Relaxed structures from a DFT study of interstitial H near the interface of amorphous Al2O3 on amorphous InGa3Zn2O8

They can include metastable forms and reference structures, such as a clean host or a free molecule. Learned potentials proposed many of the starting structures, and made any amorphous part.

A periodic cell (Al52Ga30HIn10O158Zn20, charge -1), relaxed in HSE06:
271
Lattice="11 0 0 0 11 0 0 0 25.3497" pbc="T T T"
Ga 8.369 3.928 0.213
O 7.873 9.353 0.223
O 0.284 9.904 0.265
In 2.523 3.905 0.394
Zn 7.561 0.299 0.681
Zn 3.591 0.699 0.671
O 5.632 7.192 0.733
Ga 5.541 5.234 0.928
Ga 9.593 9.076 0.921
Ga 3.432 7.338 0.974
O 3.687 5.473 1.106
O 8.958 5.482 1.127
O 5.791 3.178 1.187
In 10.985 6.185 1.23
O 1.513 7.721 1.169
O 8.983 2.849 1.586
O 0.351 0.991 1.731
O 2.98 2.322 1.666
Zn 10.934 2.878 1.664
O 3.302 10.127 1.725
Zn 1.456 9.722 1.868
O 9.004 10.539 2.123
O 6.303 0.343 2.165
O 0.756 4.482 2.335
O 9.897 7.791 2.325
Ga 6.073 2.084 2.597
O 3.944 7.833 2.729
O 6.013 5.504 2.756
Zn 8.325 6.408 2.758
Ga 10.303 0.376 3.138
O 7.273 8.004 3.078
Ga 5.634 7.288 3.249
Zn 8.701 3.651 3.278
Ga 2.862 2.029 3.448
Ga 3.878 9.88 3.435
In 7.317 10.01 3.455
O 0.411 9.846 3.579
O 7.311 2.407 3.926
O 4.692 2.527 3.851
Zn 4.829 4.56 3.9
O 1.019 6.741 3.862
Ga 10.771 8.078 3.937
O 2.898 0.363 4.109
Ga 1.31 4.834 4.061
O 10.042 1.847 4.268
O 8.719 5.231 4.278
Zn 2.869 7.143 4.31
O 5.452 9.785 4.366
O 1.798 2.966 4.563
O 3.154 5.206 4.639
O 8.688 10.667 4.907
O 3.006 8.934 5.006
O 5.156 7.234 5.085
Zn 1.645 10.348 5.106
Ga 8.354 1.507 5.214
Ga 5.535 2.433 5.556
O 5.959 4.242 5.592
O 10.113 8.022 5.611
O 0.585 4.722 5.804
Zn 10.747 2.938 5.854
Ga 4.676 8.873 5.944
O 6.707 1.149 6.133
In 7.857 4.992 6.195
Zn 4.873 5.876 6.36
O 8.803 2.876 6.465
In 2.504 3.858 6.498
Zn 10.838 6.357 6.605
O 4.107 2.426 6.734
In 9.172 9.549 6.67
O 0.687 10.31 6.714
O 4.621 10.451 6.987
O 7.159 9.155 7.2
O 1.022 2.507 7.419
O 9.246 5.764 7.421
Ga 6.395 10.805 7.425
O 1.429 7.073 7.492
O 6.381 6.025 7.579
O 3.714 5.08 7.681
O 4.303 8.056 7.73
Zn 1.556 0.644 7.779
Ga 0.953 8.769 7.795
O 8.902 0.266 7.987
Ga 4.518 1.895 8.446
O 10.194 8.839 8.415
In 8.091 2.255 8.453
O 6.194 1.154 8.726
Zn 3.015 6.717 8.666
In 6.259 7.8 8.749
Ga 3.942 9.78 8.66
O 3.212 0.721 8.88
Ga 5.493 4.821 8.88
O 7.177 4.029 9.007
O 2.132 9.477 8.967
Ga 0.431 2.806 9.194
Zn 8.864 5.212 9.21
O 9.72 3.32 9.436
O 0.342 0.908 9.625
O 4.539 3.292 9.63
O 5.584 9.685 9.585
Ga 9.665 0.004 9.679
O 1.698 3.997 9.793
O 4.915 6.286 9.869
O 7.897 7.23 9.918
Ga 9.602 7.934 9.905
O 10.293 6.301 10.246
Zn 2.005 0.045 10.38
O 8.346 1.178 10.405
Zn 6.418 0.178 10.656
Ga 3.127 3.319 10.8
O 2.435 6.932 10.758
O 9.767 9.549 10.869
In 0.902 5.479 11.162
O 3.122 9.845 11.368
O 2.435 1.767 11.515
In 9.165 2.708 11.586
Ga 4.241 6.393 11.643
Zn 7.7 6.361 11.729
O 0.003 3.625 11.911
H 7.591 10.478 11.929
O 5.338 1.099 12.045
O 3.507 4.645 12.024
O 8.198 4.524 12.131
Ga 2.312 8.392 12.067
O 5.913 6.861 12.321
Ga 8.817 9.632 12.521
Zn 3.742 0.186 12.596
O 10.278 1.245 12.8
Ga 1.087 1.567 12.819
O 8.198 7.95 12.921
O 3.569 7.481 13.101
O 0.841 8.398 13.09
O 0.701 5.639 13.253
Ga 6.151 1.923 13.426
O 1.999 0.121 13.53
Ga 6.417 8.201 13.501
O 7.995 2.17 13.599
Al 0.049 4.081 13.638
O 5.968 3.725 13.684
Al 7.807 4.126 13.813
Zn 4.096 4.211 13.775
O 6.248 9.99 13.859
O 1.257 2.879 14.07
Al 0.732 7.082 14.201
O 9.511 10.153 14.163
Ga 9.374 1.058 14.538
O 9.543 4.077 14.561
O 7.458 5.609 14.801
Al 3.669 7.471 14.924
O 5.456 1.407 15.119
O 4.166 5.682 15.097
O 10.249 7.265 15.113
O 5.717 7.589 15.146
Al 1.907 10.444 15.138
O 3.266 9.279 15.152
O 2.023 6.743 15.321
Al 6.359 10.861 15.351
O 3.252 3.418 15.517
Al 9.861 8.998 15.458
Al 5.848 5.784 15.664
Al 8.749 6.502 15.705
Al 1.417 2.503 15.844
O 7.985 0.395 15.871
O 10.494 1.925 15.859
Al 2.505 5.101 15.914
O 8.282 8.257 16.035
O 0.474 9.689 15.999
O 2.201 0.926 16.058
O 0.813 4.261 16.15
Al 4.755 2.719 16.196
Al 9.879 3.612 16.378
O 5.82 4.127 16.527
O 5.676 9.809 16.57
Al 6.61 8.246 16.72
Al 4.004 9.353 16.774
O 8.15 2.885 16.923
O 9.031 5.207 16.914
O 4.027 7.634 17.013
O 6.745 6.398 17.174
Al 8.025 1.22 17.448
Al 7.377 4.418 17.354
O 4.319 1.916 17.663
O 2.659 5.286 17.653
O 2.815 10.17 17.656
O 1.571 2.525 17.82
Al 1.015 9.605 17.777
Al 2.671 0.992 17.93
O 10.342 3.473 18.236
Al 2.872 6.97 18.156
O 1.421 7.939 18.195
O 6.592 0.64 18.321
Al 1.207 4.338 18.261
O 6.917 8.559 18.449
O 10.301 9.123 18.389
O 9.396 0.835 18.503
O 0.912 0.217 18.624
Al 10.963 1.819 18.588
O 0.172 5.737 18.634
Al 7.315 6.856 18.918
Al 9.527 5.06 18.988
Al 10.797 7.454 19.01
O 7.572 4.767 19.079
O 9.043 6.849 19.125
Al 5.17 1.551 19.206
Al 6.442 10.088 19.365
Al 9.513 10.295 19.425
O 3.445 0.91 19.677
O 4.796 9.362 19.654
O 3.513 6.824 19.78
O 6.001 2.921 20.12
O 1.942 4.254 20.051
O 6.023 6.448 20.068
O 7.997 10.082 20.25
O 0.529 1.905 20.296
Al 1.034 0.156 20.509
Al 6.211 4.708 20.501
O 5.783 0.479 20.616
Al 4.972 7.834 20.629
O 2.139 9.733 20.615
O 9.845 4.691 20.71
O 0.254 7.478 20.725
Al 3.817 10.448 20.68
Al 2.999 5.494 20.794
O 10.456 10.421 20.87
Al 1.399 3.049 21.233
O 4.437 4.62 21.383
Al 6.628 1.833 21.457
Al 1.792 8.137 21.546
Al 0.131 5.805 21.553
O 6.309 8.558 21.64
O 1.893 6.245 21.938
O 3.664 8.216 21.883
Al 7.668 9.552 21.904
O 8.303 2.344 21.966
O 7.244 4.885 22.022
Al 8.918 4.201 22.147
O 2.774 2.454 22.246
O 1.1 0.399 22.31
O 0.526 3.998 22.399
O 3.993 10.926 22.482
Al 4.21 3.405 22.649
Al 10.697 10.189 22.634
O 9.162 9.051 22.738
O 5.696 2.463 22.835
O 9.876 6.019 22.803
O 7.178 0.085 22.858
Al 2.574 0.836 23.046
O 0.884 8.826 23.05
Al 8.502 1.353 23.447
Al 6.641 5.779 23.434
O 5.072 6.403 23.461
Al 4.295 7.931 23.472
Al 5.454 10.809 23.515
Al 9.328 7.47 23.552
O 10.007 0.486 23.892
O 9.313 3.753 23.927
O 7.653 7.109 24.034
Al 0.077 3.984 24.057
O 5.458 9.155 24.155
O 4.106 3.495 24.41
O 2.966 8.038 24.63
O 2.154 0.583 24.702
Al 5.76 2.592 24.754
O 6.697 4.588 24.818
Al 1.129 8.395 24.779
O 5.159 0.872 24.886
O 7.572 1.907 24.855
O 0.969 5.16 25.004
O 10.34 7.709 24.994
O 0.553 2.612 25.067
Al 6.654 8.193 25.057
Al 0.44 0.768 25.217

A periodic cell (Al52Ga30HIn10O158Zn20, net moment 1 μB), relaxed in HSE06:
271
Lattice="11 0 0 0 11 0 0 0 25.3497" pbc="T T T"
Ga 8.373 3.947 0.2
O 7.87 9.369 0.195
O 0.284 9.903 0.253
In 2.527 3.901 0.391
O 5.597 7.189 0.644
Zn 7.545 0.315 0.688
Zn 3.593 0.689 0.665
Ga 5.54 5.239 0.929
Ga 9.586 9.091 0.906
Ga 3.45 7.338 0.961
O 3.685 5.469 1.099
O 8.95 5.505 1.107
O 5.785 3.193 1.176
In 10.985 6.196 1.227
O 1.521 7.72 1.155
O 8.99 2.869 1.569
Zn 10.937 2.881 1.643
O 0.345 0.993 1.716
O 2.972 2.31 1.657
O 3.286 10.122 1.724
Zn 1.441 9.699 1.87
O 8.982 10.551 2.111
O 6.28 0.363 2.173
O 0.751 4.485 2.317
O 9.877 7.808 2.308
Ga 6.046 2.109 2.597
Zn 8.303 6.428 2.731
O 3.944 7.821 2.727
O 5.993 5.528 2.756
O 7.243 8.02 3.045
Ga 10.287 0.391 3.116
Zn 8.702 3.682 3.255
Ga 5.621 7.299 3.311
Ga 2.827 2.031 3.442
Ga 3.857 9.892 3.435
In 7.29 10.021 3.451
O 0.376 9.848 3.572
O 4.654 2.556 3.839
O 7.29 2.467 3.905
Zn 4.778 4.593 3.886
O 0.948 6.741 3.855
Ga 10.709 8.09 3.946
O 2.874 0.367 4.119
Ga 1.264 4.832 4.055
O 10.008 1.857 4.248
O 8.703 5.263 4.266
Zn 2.802 7.146 4.255
O 5.424 9.759 4.371
O 1.76 2.971 4.558
O 3.104 5.228 4.644
O 8.633 10.691 4.92
O 2.963 8.919 4.987
O 5.159 7.218 5.131
Zn 1.604 10.336 5.093
Ga 8.308 1.538 5.178
Ga 5.465 2.473 5.551
O 5.902 4.274 5.596
O 10.058 8.046 5.633
Zn 10.709 2.923 5.837
O 0.526 4.721 5.798
Ga 4.614 8.846 5.939
O 6.64 1.176 6.079
In 7.82 4.995 6.164
Zn 4.822 5.865 6.407
O 8.751 2.884 6.462
In 2.44 3.891 6.503
Zn 10.761 6.352 6.579
O 4.034 2.444 6.73
In 9.126 9.597 6.688
O 0.637 10.31 6.713
O 4.538 10.438 6.969
O 7.104 9.189 7.216
Ga 6.311 10.832 7.322
O 0.959 2.498 7.43
O 9.186 5.751 7.445
O 1.313 7.069 7.527
O 6.333 6 7.644
Zn 1.564 0.658 7.698
O 3.646 5.088 7.735
O 4.243 8.037 7.739
Ga 0.873 8.777 7.803
O 8.874 0.288 8.06
Ga 4.438 1.921 8.438
In 8.046 2.234 8.442
O 10.126 8.92 8.507
Ga 3.883 9.765 8.641
O 6.124 1.157 8.675
Zn 2.903 6.714 8.684
In 6.201 7.823 8.742
O 3.148 0.725 8.883
Ga 5.464 4.83 8.937
O 2.085 9.453 8.96
O 7.135 3.99 9.109
Ga 0.374 2.736 9.203
Zn 8.81 5.117 9.196
O 9.653 3.217 9.52
O 5.468 9.667 9.644
O 0.267 0.885 9.731
O 4.511 3.281 9.669
O 1.615 3.952 9.839
Ga 9.617 10.921 9.757
O 4.87 6.303 9.945
Ga 9.515 7.924 9.926
O 7.791 7.34 9.975
Zn 1.903 10.997 10.329
O 10.079 6.241 10.359
Zn 6.344 0.21 10.487
O 8.225 0.977 10.569
O 2.196 6.902 10.7
Ga 3.087 3.362 10.818
O 9.808 9.474 11.019
In 0.759 5.42 11.162
O 2.959 9.828 11.391
O 2.517 1.772 11.584
In 9.143 2.579 11.637
Zn 7.833 6.27 11.663
Ga 4.385 6.376 11.727
Ga 2.212 8.297 11.947
O 10.998 3.518 11.994
O 3.548 4.672 12.048
O 8.242 4.447 12.166
O 5.493 0.725 12.254
O 6.07 6.831 12.401
Zn 3.623 0.221 12.525
Ga 1.08 1.59 12.816
O 10.298 1.113 12.86
Ga 9.872 9.101 12.858
O 3.527 7.484 13.014
O 8.512 7.824 12.974
O 0.64 8.326 13.035
H 6.16 10.458 13.117
O 0.606 5.648 13.286
Ga 6.206 1.92 13.447
O 1.948 0.108 13.555
Ga 6.788 8.03 13.592
O 8.039 2.124 13.665
O 5.995 3.702 13.666
Al 0.061 4.054 13.701
Al 7.855 4.102 13.846
Zn 4.108 4.173 13.781
O 6.561 9.957 13.87
O 1.3 2.872 14.093
Al 0.699 7.045 14.294
O 9.692 10.024 14.446
Ga 9.48 0.957 14.6
O 9.56 4.046 14.623
O 7.509 5.623 14.803
Al 3.738 7.497 14.849
O 5.534 1.371 15.145
O 4.226 5.711 15.053
O 5.798 7.606 15.121
O 3.393 9.307 15.111
Al 2.034 10.491 15.172
O 2.097 6.775 15.273
O 10.344 7.286 15.36
Al 6.491 10.896 15.447
O 3.322 3.439 15.514
Al 5.892 5.778 15.664
Al 8.79 6.493 15.767
O 8.099 0.374 15.943
O 10.569 1.911 15.906
Al 1.475 2.518 15.86
Al 2.567 5.125 15.903
Al 9.977 9.004 15.957
O 0.699 9.672 16.044
O 2.334 0.977 16.061
O 0.882 4.282 16.135
O 8.282 8.223 16.09
Al 4.806 2.71 16.199
Al 9.889 3.576 16.413
O 5.87 4.117 16.494
O 5.765 9.78 16.534
Al 6.629 8.201 16.781
Al 4.095 9.354 16.76
O 9.042 5.178 16.947
O 8.168 2.868 16.97
O 4.099 7.641 17.004
O 6.746 6.368 17.194
Al 7.389 4.406 17.386
Al 8.063 1.219 17.518
O 2.713 5.312 17.637
O 2.935 10.206 17.637
O 4.394 1.941 17.681
O 1.633 2.538 17.819
Al 1.192 9.628 17.778
Al 2.762 1.029 17.937
O 10.269 9.119 18.098
O 10.395 3.469 18.23
Al 1.258 4.351 18.245
Al 2.942 6.983 18.161
O 1.483 7.963 18.228
O 6.624 0.596 18.325
O 9.469 0.831 18.496
O 6.931 8.521 18.495
O 0.973 0.207 18.601
Al 0.025 1.817 18.569
O 0.204 5.745 18.563
Al 9.566 5.064 18.967
Al 7.343 6.82 18.964
Al 10.842 7.436 18.956
O 7.6 4.784 19.098
O 9.086 6.867 19.09
Al 5.231 1.53 19.222
Al 9.575 10.263 19.343
Al 6.467 10.03 19.453
O 4.781 9.355 19.601
O 3.491 0.917 19.675
O 3.555 6.813 19.781
O 1.95 4.269 20.037
O 6.065 2.893 20.125
O 6.044 6.43 20.104
O 8.086 10.117 20.214
O 0.565 1.894 20.276
Al 1.081 0.15 20.488
Al 6.222 4.684 20.531
O 5.817 0.449 20.622
Al 4.99 7.837 20.609
O 2.177 9.731 20.576
O 9.882 4.707 20.682
O 0.284 7.484 20.671
Al 3.851 10.439 20.675
Al 3.026 5.488 20.796
O 10.541 10.319 20.778
Al 1.406 3.058 21.222
O 4.449 4.578 21.359
Al 6.676 1.802 21.479
Al 0.152 5.82 21.541
Al 1.819 8.148 21.525
O 6.36 8.666 21.479
O 1.913 6.263 21.918
O 3.694 8.25 21.861
Al 7.725 9.603 21.874
O 8.347 2.355 21.957
O 7.272 4.875 22.023
Al 8.954 4.216 22.134
O 2.77 2.45 22.234
O 1.108 0.386 22.278
O 0.532 4.01 22.384
O 4.004 10.943 22.466
Al 4.22 3.378 22.64
Al 10.723 10.177 22.593
O 9.192 9.063 22.71
O 7.207 0.124 22.825
O 5.71 2.445 22.827
O 9.88 6.034 22.768
Al 2.574 0.831 23.033
O 0.904 8.818 23.024
O 5.092 6.419 23.336
Al 6.652 5.779 23.422
Al 8.545 1.391 23.456
Al 9.337 7.478 23.536
Al 4.295 7.93 23.459
Al 5.471 10.83 23.494
O 10.034 0.487 23.859
O 9.33 3.757 23.917
O 7.657 7.127 23.995
Al 0.095 3.98 24.052
O 5.489 9.157 24.08
O 4.112 3.488 24.396
O 2.973 8.037 24.614
O 2.161 0.566 24.684
O 7.581 1.917 24.849
Al 5.766 2.594 24.752
O 6.697 4.601 24.806
Al 1.135 8.395 24.767
O 5.174 0.866 24.884
O 0.572 2.604 25.047
O 0.973 5.162 24.995
O 10.345 7.714 24.975
Al 6.66 8.206 25.027
Al 0.45 0.761 25.206
